Relaxed structures: Cmcm ScSi(010) on R-3m CuAlO2(01-12)

7 cells of ScSi(010) on 6 of CuAlO2(01-12), with [10-2] along [2-1-10]; the film is strained by +2.2% and −4.2% in the plane and +0.6% along its normal. The learned potential PET-MAD placed the film on the substrate, for up to three pairs of terminations. DFT then relaxed up to 6 Å on each side of the interface, with the rest of the substrate held and the rest of the film rigid, and the same atoms of each slab alone.

The interface (48 Al, 48 Cu, 96 O, 42 Sc and 42 Si atoms), relaxed in r2SCAN+rVV10:
276
Lattice="-8.5029 0 0 -2.8343 -11.7613 0 0 0 46.08" pbc="T T F"
O -9.921 -8.943 6.892
O -7.087 -8.943 6.892
O -4.253 -8.943 6.892
O -7.087 -3.063 6.892
O -4.253 -3.063 6.892
O -1.418 -3.063 6.892
Cu -9.92 -10.729 7.38
Cu -7.086 -10.729 7.38
Cu -4.251 -10.729 7.38
Cu -7.086 -4.849 7.38
Cu -4.251 -4.849 7.38
Cu -1.417 -4.849 7.38
Al -8.504 -7.971 7.457
Al -5.669 -7.971 7.457
Al -2.835 -7.971 7.457
Al -8.504 -2.09 7.457
Al -5.669 -2.09 7.457
Al -2.835 -2.09 7.457
O -9.921 -6.675 7.801
O -7.087 -6.675 7.801
O -4.252 -6.675 7.801
O -7.087 -0.794 7.801
O -4.252 -0.794 7.801
O -1.418 -0.794 7.801
O -8.504 -8.22 9.29
O -5.67 -8.22 9.29
O -2.835 -8.22 9.29
O -8.504 -2.34 9.29
O -5.67 -2.34 9.29
O -2.835 -2.34 9.29
Al -9.921 -7.051 9.731
Al -7.087 -7.051 9.731
Al -4.253 -7.051 9.731
Al -7.087 -1.17 9.731
Al -4.253 -1.17 9.731
Al -1.418 -1.17 9.731
Cu -8.502 -10.009 9.761
Cu -5.668 -10.009 9.761
Cu -2.833 -10.009 9.761
Cu -8.502 -4.128 9.761
Cu -5.668 -4.128 9.761
Cu -2.833 -4.128 9.761
O -8.503 -5.908 10.239
O -5.669 -5.908 10.239
O -2.835 -5.908 10.239
O -8.503 -0.027 10.239
O -5.669 -0.027 10.239
O -2.835 -0.027 10.239
O -9.92 -7.507 11.587
O -7.086 -7.507 11.587
O -4.252 -7.507 11.587
O -7.086 -1.626 11.587
O -4.252 -1.626 11.587
O -1.417 -1.626 11.587
Cu -9.92 -9.296 12.097
Cu -7.086 -9.296 12.097
Cu -4.252 -9.296 12.097
Al -8.503 -6.355 12.097
Al -5.669 -6.355 12.097
Al -2.834 -6.355 12.097
Cu -7.086 -3.415 12.097
Cu -4.252 -3.415 12.097
Cu -1.417 -3.415 12.097
Al -8.503 -0.475 12.097
Al -5.669 -0.475 12.097
Al -2.834 -0.475 12.097
O -9.92 -11.084 12.615
O -7.086 -11.084 12.615
O -4.252 -11.084 12.615
O -7.086 -5.204 12.615
O -4.252 -5.204 12.615
O -1.417 -5.204 12.615
O -8.503 -6.824 13.936
O -5.669 -6.824 13.936
O -2.834 -6.824 13.936
O -8.503 -0.944 13.936
O -5.669 -0.944 13.936
O -2.834 -0.944 13.936
Al -9.92 -11.553 14.455
Al -7.086 -11.553 14.455
Al -4.252 -11.553 14.455
Cu -8.503 -8.613 14.455
Cu -5.669 -8.613 14.455
Cu -2.834 -8.613 14.455
Al -7.086 -5.672 14.455
Al -4.252 -5.672 14.455
Al -1.417 -5.672 14.455
Cu -8.503 -2.732 14.455
Cu -5.669 -2.732 14.455
Cu -2.834 -2.732 14.455
O -8.503 -10.401 14.973
O -5.669 -10.401 14.973
O -2.834 -10.401 14.973
O -8.503 -4.521 14.973
O -5.669 -4.521 14.973
O -2.834 -4.521 14.973
O -9.92 -6.141 16.294
O -7.086 -6.141 16.294
O -4.252 -6.141 16.294
O -7.086 -0.261 16.294
O -4.252 -0.261 16.294
O -1.417 -0.261 16.294
Al -8.503 -10.87 16.812
Al -5.669 -10.87 16.812
Al -2.834 -10.87 16.812
Cu -9.92 -7.93 16.812
Cu -7.086 -7.93 16.812
Cu -4.252 -7.93 16.812
Al -8.503 -4.989 16.812
Al -5.669 -4.989 16.812
Al -2.834 -4.989 16.812
Cu -7.086 -2.049 16.812
Cu -4.252 -2.049 16.812
Cu -1.417 -2.049 16.812
O -9.92 -9.718 17.33
O -7.086 -9.718 17.33
O -4.252 -9.718 17.33
O -7.086 -3.838 17.33
O -4.252 -3.838 17.33
O -1.417 -3.838 17.33
O -8.503 -11.339 18.652
O -5.669 -11.339 18.652
O -2.834 -11.339 18.652
O -8.503 -5.458 18.652
O -5.669 -5.458 18.652
O -2.834 -5.458 18.652
Al -9.92 -10.187 19.17
Al -7.086 -10.187 19.17
Al -4.252 -10.187 19.17
Cu -8.503 -7.247 19.17
Cu -5.669 -7.247 19.17
Cu -2.834 -7.247 19.17
Al -7.086 -4.306 19.17
Al -4.252 -4.306 19.17
Al -1.417 -4.306 19.17
Cu -8.503 -1.366 19.17
Cu -5.669 -1.366 19.17
Cu -2.834 -1.366 19.17
O -8.518 -9.03 19.689
O -5.676 -9.029 19.674
O -2.84 -9.036 19.703
O -8.503 -3.156 19.681
O -5.665 -3.155 19.677
O -2.823 -3.152 19.698
O -9.926 -10.662 21.015
O -7.106 -10.634 21.009
O -4.283 -10.648 21.006
O -7.072 -4.771 21.002
O -4.237 -4.768 21.025
O -1.415 -4.784 21.022
Al -8.545 -9.494 21.535
Al -5.694 -9.487 21.498
Cu -9.93 -6.582 21.537
Cu -7.097 -6.545 21.496
Cu -4.269 -6.549 21.516
Al -8.501 -3.64 21.519
Al -5.65 -3.633 21.515
Cu -7.07 -0.691 21.465
Cu -4.258 -0.655 21.474
Cu -1.422 -0.673 21.482
Al -2.85 -9.542 21.567
Al -2.806 -3.629 21.572
O -7.115 -8.325 21.989
O -4.285 -8.326 22.033
O -7.084 -2.464 21.992
O -4.247 -2.43 21.964
O -1.35 -2.426 22.047
O -9.971 -8.363 22.102
O -8.48 -4.125 23.347
O -8.489 -9.97 23.403
O -2.929 -10.037 23.368
O -5.737 -9.915 23.371
O -5.645 -4.077 23.392
O -2.816 -3.911 23.427
Cu -5.692 -11.71 23.796
Al -4.318 -8.8 23.805
Al -7.162 -8.705 23.791
Al -7.043 -2.886 23.774
Al -4.181 -2.743 23.774
Cu -8.514 -5.911 23.865
Al -1.383 -2.865 23.891
Cu -5.715 -0.013 23.947
Al -9.979 -8.852 23.99
Cu -5.669 -5.874 23.971
O -5.651 -1.829 24.314
O -8.547 -7.679 24.385
O -5.772 -7.717 24.509
O -2.758 -1.654 24.496
O -2.988 -8.017 24.725
O -8.408 -2.106 24.689
Cu -10.925 -11.132 25.084
Cu -3.516 -6.101 25.231
Sc -6.513 -7.368 26.548
Sc -2.597 -0.791 26.532
Sc -8.647 -10.733 26.746
Sc -3.152 -8.95 26.698
Sc -7.877 -2.275 26.673
Sc -9.811 -5.718 26.763
Sc -4.547 -4.065 26.828
Si -5.946 -9.922 27.195
Si -7.187 -4.842 27.238
Si -11.279 -11.543 27.342
Si -5.172 -1.507 27.347
Si -9.162 -8.211 27.388
Si -1.948 -3.226 27.355
Si -3.922 -6.518 27.468
Si -4.385 -10.735 28.889
Si -7.545 -9.07 28.886
Si -5.59 -5.686 28.919
Si -8.791 -4.015 28.905
Si -3.56 -2.33 28.915
Si -6.792 -0.652 28.895
Si -2.282 -7.376 28.964
Sc -6.982 -11.575 29.487
Sc -10.225 -9.904 29.507
Sc -4.968 -8.231 29.482
Sc -8.176 -6.535 29.5
Sc -2.922 -4.848 29.538
Sc -6.182 -3.171 29.507
Sc -0.934 -1.491 29.492
Sc -4.354 -10.734 31.677
Sc -7.593 -9.054 31.677
Sc -2.329 -7.374 31.677
Sc -5.568 -5.694 31.677
Sc -8.808 -4.014 31.677
Sc -3.544 -2.333 31.677
Sc -6.783 -0.653 31.677
Si -6.984 -11.574 32.283
Si -10.223 -9.894 32.283
Si -4.96 -8.214 32.283
Si -8.199 -6.534 32.283
Si -2.935 -4.853 32.283
Si -6.174 -3.173 32.283
Si -0.91 -1.493 32.283
Si -8.604 -10.734 33.868
Si -3.341 -9.054 33.868
Si -6.58 -7.374 33.868
Si -9.819 -5.693 33.868
Si -4.555 -4.013 33.868
Si -7.794 -2.333 33.868
Si -2.531 -0.653 33.868
Sc -11.237 -11.574 34.473
Sc -5.974 -9.894 34.473
Sc -9.213 -8.214 34.473
Sc -3.949 -6.534 34.473
Sc -7.188 -4.854 34.473
Sc -1.925 -3.174 34.473
Sc -5.164 -1.493 34.473
Sc -8.609 -10.733 36.607
Sc -3.345 -9.053 36.607
Sc -6.584 -7.373 36.607
Sc -9.823 -5.693 36.607
Sc -4.56 -4.012 36.607
Sc -7.799 -2.332 36.607
Sc -2.535 -0.652 36.607
Si -11.239 -11.573 37.233
Si -5.975 -9.893 37.233
Si -9.214 -8.213 37.233
Si -3.951 -6.533 37.233
Si -7.19 -4.852 37.233
Si -1.926 -3.172 37.233
Si -5.165 -1.492 37.233
Si -4.355 -10.729 38.811
Si -7.594 -9.049 38.811
Si -2.33 -7.369 38.811
Si -5.57 -5.689 38.811
Si -8.809 -4.009 38.811
Si -3.545 -2.329 38.811
Si -6.784 -0.648 38.811
Sc -6.988 -11.57 39.303
Sc -10.227 -9.889 39.303
Sc -4.964 -8.209 39.303
Sc -8.203 -6.529 39.303
Sc -2.939 -4.849 39.303
Sc -6.178 -3.169 39.303
Sc -0.915 -1.489 39.303

The strained slab of Cmcm ScSi(010) alone (42 Sc and 42 Si atoms), relaxed in r2SCAN+rVV10:
84
Lattice="-8.5029 0 0 -2.8343 -11.7613 0 0 0 25.6" pbc="T T F"
Sc -8.7 -10.759 6.562
Sc -3.436 -9.078 6.562
Sc -6.675 -7.398 6.562
Sc -1.412 -5.718 6.562
Sc -4.651 -4.038 6.562
Sc -7.89 -2.358 6.562
Sc -2.627 -0.677 6.562
Si -2.829 -11.599 6.995
Si -6.068 -9.918 6.995
Si -9.307 -8.238 6.995
Si -4.044 -6.558 6.995
Si -7.283 -4.878 6.995
Si -2.019 -3.198 6.995
Si -5.258 -1.518 6.995
Si -4.449 -10.759 8.643
Si -7.688 -9.079 8.643
Si -2.424 -7.398 8.643
Si -5.663 -5.718 8.643
Si -8.903 -4.038 8.643
Si -3.639 -2.358 8.643
Si -6.878 -0.678 8.643
Sc -7.08 -11.599 9.229
Sc -10.319 -9.919 9.229
Sc -5.056 -8.238 9.229
Sc -8.295 -6.558 9.229
Sc -3.031 -4.878 9.229
Sc -6.271 -3.198 9.229
Sc -1.007 -1.518 9.229
Sc -4.449 -10.759 11.403
Sc -7.688 -9.079 11.403
Sc -2.424 -7.399 11.403
Sc -5.664 -5.719 11.403
Sc -8.903 -4.038 11.403
Sc -3.639 -2.358 11.403
Sc -6.878 -0.678 11.403
Si -7.079 -11.599 12.009
Si -10.318 -9.919 12.009
Si -5.055 -8.238 12.009
Si -8.294 -6.558 12.009
Si -3.03 -4.878 12.009
Si -6.269 -3.198 12.009
Si -1.006 -1.518 12.009
Si -8.699 -10.759 13.594
Si -3.436 -9.078 13.594
Si -6.675 -7.398 13.594
Si -1.411 -5.718 13.594
Si -4.65 -4.038 13.594
Si -7.89 -2.358 13.594
Si -2.626 -0.677 13.594
Sc -2.83 -11.599 14.2
Sc -6.069 -9.919 14.2
Sc -9.308 -8.239 14.2
Sc -4.044 -6.559 14.2
Sc -7.283 -4.878 14.2
Sc -2.02 -3.198 14.2
Sc -5.259 -1.518 14.2
Sc -8.704 -10.758 16.334
Sc -3.44 -9.078 16.334
Sc -6.679 -7.397 16.334
Sc -1.415 -5.717 16.334
Sc -4.655 -4.037 16.334
Sc -7.894 -2.357 16.334
Sc -2.63 -0.677 16.334
Si -2.831 -11.598 16.959
Si -6.07 -9.918 16.959
Si -9.31 -8.237 16.959
Si -4.046 -6.557 16.959
Si -7.285 -4.877 16.959
Si -2.021 -3.197 16.959
Si -5.26 -1.517 16.959
Si -4.45 -10.754 18.537
Si -7.689 -9.074 18.537
Si -2.426 -7.394 18.537
Si -5.665 -5.714 18.537
Si -8.904 -4.034 18.537
Si -3.64 -2.353 18.537
Si -6.88 -0.673 18.537
Sc -7.083 -11.594 19.03
Sc -10.323 -9.914 19.03
Sc -5.059 -8.234 19.03
Sc -8.298 -6.554 19.03
Sc -3.034 -4.874 19.03
Sc -6.274 -3.193 19.03
Sc -1.01 -1.513 19.03
